Relaxed crystal structures

YVO3 (Pnma), relaxed in r2SCANh:
{"group": "Pnma", "cell": {"a": 5.664, "b": 7.512, "c": 5.259}, "sites": [["Y", "4c", 0.0709, 0.25, 0.4808], ["V", "4a", 0, 0, 0], ["O", "4c", 0.4569, 0.25, 0.6129], ["O", "8d", 0.1893, 0.5563, 0.6955]]}

GdY3V4O16 (C222), relaxed in r2SCAN+U:
{"group": "C222", "cell": {"a": 6.302, "b": 10.11, "c": 10.113}, "sites": [["Gd", "2a", 0, 0, 0], ["Y", "2c", 0.5, 0, 0.5], ["Y", "4k", 0.25, 0.25, 0.2511], ["V", "2b", 0, 0.5, 0], ["V", "2d", 0, 0, 0.5], ["V", "4k", 0.25, 0.25, 0.7476], ["O", "8l", 0.0758, 0.1591, 0.8394], ["O", "8l", 0.0762, 0.3421, 0.6564], ["O", "8l", 0.1718, 0.4076, 0.0923], ["O", "8l", 0.1734, 0.0918, 0.4081]]}
